Relaxed structures: BiOCl on MgAl2S4

In the stack, the two sheets are strained by up to about 3% to share a cell.

The stack (Al24Bi20Cl20Mg12O20S48), relaxed in r2SCAN+rVV10:
144
Lattice="7.5292 0 0 0 19.179 0 0 0 31.7389" pbc="T T F"
S 1.882 3.185 7.032
S 5.647 3.185 7.032
S 0 6.378 7.03
S 3.765 6.378 7.03
S 1.882 9.579 7.026
S 5.647 9.579 7.026
S 0 12.775 7.032
S 3.765 12.775 7.032
S 1.882 15.968 7.031
S 5.647 15.968 7.031
S 0 19.167 7.028
S 3.765 19.167 7.028
Al 0 2.128 7.972
Al 3.765 2.128 7.972
Al 1.882 5.324 7.966
Al 5.647 5.324 7.966
Al 0 8.521 7.965
Al 3.764 8.521 7.965
Al 1.882 11.717 7.971
Al 5.647 11.717 7.971
Al 0 14.912 7.966
Al 3.765 14.912 7.966
Al 1.882 18.11 7.967
Al 5.647 18.11 7.967
S 0.001 2.149 10.131
S 3.765 2.149 10.131
S 1.882 5.35 10.125
S 5.647 5.35 10.125
S 0 8.543 10.123
S 3.765 8.543 10.123
S 1.884 11.741 10.13
S 5.649 11.741 10.13
S 0 14.941 10.126
S 3.765 14.941 10.126
S 1.882 18.132 10.128
S 5.647 18.132 10.128
Mg 0 0 11.52
Mg 3.765 0 11.52
Mg 1.884 3.219 11.505
Mg 5.648 3.219 11.505
Mg 0 6.398 11.503
Mg 3.765 6.398 11.503
Mg 1.882 9.59 11.518
Mg 5.647 9.59 11.518
Mg 0.002 12.808 11.505
Mg 3.767 12.808 11.505
Mg 1.882 15.988 11.505
Mg 5.647 15.988 11.505
S 1.882 1.058 12.881
S 5.647 1.058 12.881
S 0.001 4.248 12.879
S 3.766 4.248 12.879
S 1.882 7.445 12.862
S 5.646 7.445 12.862
S 0.001 10.644 12.872
S 3.765 10.644 12.872
S 1.882 13.841 12.877
S 5.647 13.841 12.877
S 0.001 17.031 12.886
S 3.765 17.031 12.886
Al 1.882 1.071 15.039
Al 5.646 1.071 15.039
Al 0.001 4.266 15.037
Al 3.765 4.266 15.037
Al 1.88 7.465 15.018
Al 5.645 7.465 15.018
Al 0.002 10.647 15.028
Al 3.767 10.647 15.028
Al 1.879 13.849 15.034
Al 5.644 13.849 15.034
Al 0.002 17.048 15.045
Al 3.766 17.048 15.045
S 3.76 6.415 15.942
S 7.525 6.415 15.942
S 3.763 0.015 15.973
S 7.527 0.015 15.973
S 1.885 3.214 15.98
S 5.649 3.214 15.98
S 1.887 9.596 15.963
S 5.652 9.596 15.963
S 3.76 12.784 15.952
S 7.524 12.784 15.952
S 1.885 15.987 15.981
S 5.65 15.987 15.981
Cl 0.304 2.081 19.363
Cl 4.069 2.081 19.363
Cl 0.319 5.906 19.4
Cl 4.083 5.906 19.4
Cl 0.299 9.756 19.366
Cl 4.063 9.756 19.366
Cl 0.317 13.608 19.392
Cl 4.082 13.608 19.392
Cl 0.307 17.42 19.366
Cl 4.072 17.42 19.366
Bi 2.193 0.169 20.779
Bi 5.958 0.169 20.779
Bi 2.191 4.001 20.782
Bi 5.956 4.001 20.782
Bi 2.192 7.842 20.786
Bi 5.957 7.842 20.786
Bi 2.192 11.676 20.784
Bi 5.957 11.676 20.784
Bi 2.191 15.515 20.779
Bi 5.955 15.515 20.779
O 0.309 0.168 22.077
O 4.074 0.168 22.077
O 2.191 2.083 22.058
O 5.956 2.083 22.058
O 0.309 4.001 22.083
O 4.074 4.001 22.083
O 2.192 5.922 22.06
O 5.957 5.922 22.06
O 0.309 7.841 22.081
O 4.074 7.841 22.081
O 2.191 9.758 22.058
O 5.955 9.758 22.058
O 0.309 11.674 22.08
O 4.073 11.674 22.08
O 2.192 13.593 22.059
O 5.957 13.593 22.059
O 0.31 15.513 22.083
O 4.074 15.513 22.083
O 2.192 17.432 22.058
O 5.956 17.432 22.058
Bi 0.31 2.085 23.357
Bi 4.074 2.085 23.357
Bi 0.31 5.92 23.357
Bi 4.074 5.92 23.357
Bi 0.31 9.759 23.36
Bi 4.074 9.759 23.36
Bi 0.31 13.597 23.356
Bi 4.074 13.597 23.356
Bi 0.31 17.43 23.356
Bi 4.074 17.43 23.356
Cl 2.194 0.167 24.769
Cl 5.959 0.167 24.769
Cl 2.194 4.002 24.769
Cl 5.959 4.002 24.769
Cl 2.194 7.84 24.768
Cl 5.959 7.84 24.768
Cl 2.194 11.672 24.768
Cl 5.959 11.672 24.768
Cl 2.194 15.51 24.769
Cl 5.959 15.51 24.769
